Relaxed structures: Cmcm Sr3Sn2O7(100) on Fd-3m C(100)

1 cell of Sr3Sn2O7(100) on 5 of C(100), with [001] along [01-3]; the film is strained by −1.4% and −2.8% in the plane and +1.9% along its normal. The learned potential PET-MAD placed the film on the substrate, for up to three pairs of terminations. DFT then relaxed up to 6 Å on each side of the interface, with the rest of the substrate held and the rest of the film rigid, and the same atoms of each slab alone.

The interface (80 C, 10 H, 28 O, 8 Sn and 12 Sr atoms), relaxed in r2SCAN+rVV10:
138
Lattice="2.5165 5.0329 0 -5.0329 2.5165 0 0 0 50.4" pbc="T T F"
H -0.246 1.26 7.504
H -2.762 3.776 7.504
H -0.246 3.776 7.504
H -2.762 6.292 7.504
H -0.246 6.293 7.504
H -1.362 1.256 8.269
H -3.878 3.772 8.269
H -1.362 3.772 8.269
H 1.154 3.772 8.269
H -1.362 6.288 8.269
C -2.368 1.259 8.521
C 0.148 1.259 8.521
C -2.368 3.776 8.521
C 0.148 3.776 8.521
C -2.368 6.292 8.521
C -2.522 2.517 9.356
C -0.005 2.517 9.356
C -2.522 5.034 9.356
C -0.005 5.033 9.356
C 2.511 5.034 9.356
C -3.776 2.517 10.255
C -1.26 2.517 10.255
C 1.256 2.517 10.255
C -1.26 5.033 10.255
C 1.256 5.033 10.255
C -1.258 1.258 11.139
C -3.774 3.774 11.139
C -1.258 3.775 11.139
C 1.259 3.775 11.139
C -1.258 6.291 11.139
C -2.517 1.258 12.027
C 0 1.258 12.027
C -2.517 3.774 12.027
C 0 3.774 12.027
C -2.517 6.291 12.027
C 0 0 12.912
C -2.517 2.517 12.912
C 0 2.517 12.912
C -2.517 5.033 12.912
C 0 5.033 12.912
C -3.775 2.517 13.802
C -1.258 2.517 13.802
C 1.258 2.517 13.802
C -1.258 5.033 13.802
C 1.258 5.033 13.802
C -1.258 1.258 14.692
C -3.775 3.775 14.692
C -1.258 3.775 14.692
C 1.258 3.775 14.692
C -1.258 6.291 14.692
C -2.516 1.258 15.582
C 0 1.258 15.582
C -2.517 3.775 15.582
C 0 3.775 15.582
C -2.517 6.291 15.582
C 0 0 16.471
C -2.517 2.517 16.471
C 0 2.517 16.471
C -2.517 5.033 16.471
C 0 5.033 16.471
C -3.775 2.517 17.361
C -1.258 2.517 17.361
C 1.258 2.517 17.361
C -1.258 5.033 17.361
C 1.258 5.033 17.361
C -1.261 1.264 18.241
C 1.258 3.77 18.239
C -3.77 3.768 18.258
C -1.262 3.784 18.258
C -1.256 6.29 18.252
C -0.005 1.236 19.108
C 0.003 3.802 19.114
C -2.517 6.253 19.139
C -2.514 1.292 19.15
C -2.514 3.779 19.195
C -0.005 2.523 19.927
C 0.015 5.113 20.01
C -2.538 7.467 19.99
C -2.494 2.539 20.111
C -2.528 5.013 20.113
C 1.258 5.019 20.906
C -3.836 2.494 20.969
C -1.155 2.544 20.959
C 1.171 2.517 20.95
C -1.194 5.041 20.991
C -4.362 3.76 21.615
C -0.747 1.244 21.653
C 0.811 3.786 21.68
C -0.737 3.805 21.766
C -1.258 6.293 21.805
O -1.09 6.335 23.068
Sr -2.023 3.227 24.026
Sr 1.643 4.51 24.066
O -3.954 4.638 24.294
O -1.331 1.326 25.771
O -0.419 4.018 25.841
Sn 0.551 2.185 26.194
Sn -0.699 5.938 26.392
O -3.655 2.861 26.594
O -2.675 5.607 26.646
O 0.19 2.325 28.284
Sr -1.972 3.547 28.314
Sr 1.917 4.783 28.353
O -0.334 5.759 28.356
O -3.83 2.851 30.073
O -2.57 5.369 30.08
Sn 0.572 2.225 30.38
Sn -0.679 5.995 30.38
O -1.312 1.594 30.635
O -0.054 4.11 30.644
Sr -1.965 3.49 32.266
Sr 1.859 4.727 32.266
O 0.822 2.092 32.441
O -0.93 6.126 32.441
O -1.691 3.355 34.683
O 1.585 4.867 34.683
Sr 0.55 2.23 34.858
Sr -0.659 5.984 34.858
O -3.828 2.849 36.487
O -2.574 5.367 36.482
Sn -1.944 3.483 36.744
Sn 1.837 4.737 36.744
O -1.309 1.595 37.05
O -0.055 4.113 37.044
Sr 0.53 2.17 38.778
O -2.2 3.685 38.796
O 2.151 4.644 38.797
Sr -0.697 5.931 38.775
O -1.668 1.504 40.615
O 0.092 3.766 40.619
Sn -1.928 3.525 40.85
Sn 1.865 4.774 40.851
O -3.944 3.29 41.017
O -2.146 5.537 41.02
Sr 0.6 2.424 42.747
Sr -0.531 6.138 42.746
O -1.748 3.346 42.892
O 1.619 4.816 42.891

The strained slab of Cmcm Sr3Sn2O7(100) alone (28 O, 8 Sn and 12 Sr atoms), relaxed in r2SCAN+rVV10:
48
Lattice="2.5165 5.0329 0 -5.0329 2.5165 0 0 0 32" pbc="T T F"
O 0.735 2.407 6.669
O -0.926 6.386 6.671
Sr -2.144 3.6 6.815
Sr 1.761 4.797 6.815
O -0.534 4.197 8.546
O -1.249 1.41 8.551
Sn 0.491 2.446 8.711
Sn -0.749 6.21 8.712
O -3.522 3.201 8.943
O -2.77 5.972 8.938
O 0.209 2.578 10.767
Sr -1.981 3.798 10.79
Sr 1.821 5.048 10.785
O -0.478 6.057 10.767
O -3.884 3.11 12.513
O -2.625 5.628 12.519
Sn 0.518 2.483 12.819
Sn -0.734 6.253 12.819
O -1.367 1.852 13.074
O -0.108 4.368 13.083
Sr -2.019 3.748 14.706
Sr 1.804 4.986 14.706
O 0.768 2.35 14.88
O -0.985 6.384 14.881
O -1.746 3.614 17.122
O 1.53 5.126 17.122
Sr 0.495 2.489 17.297
Sr -0.713 6.242 17.297
O -3.882 3.108 18.927
O -2.629 5.626 18.921
Sn -1.999 3.742 19.183
Sn 1.783 4.995 19.183
O -1.363 1.853 19.489
O -0.109 4.372 19.483
Sr 0.476 2.428 21.217
O -2.254 3.943 21.235
O 2.096 4.902 21.236
Sr -0.752 6.19 21.214
O -1.723 1.763 23.054
O 0.038 4.025 23.059
Sn -1.983 3.784 23.29
Sn 1.81 5.032 23.29
O -3.999 3.549 23.456
O -2.201 5.796 23.459
Sr 0.545 2.682 25.186
Sr -0.586 6.397 25.186
O -1.802 3.605 25.331
O 1.564 5.074 25.331
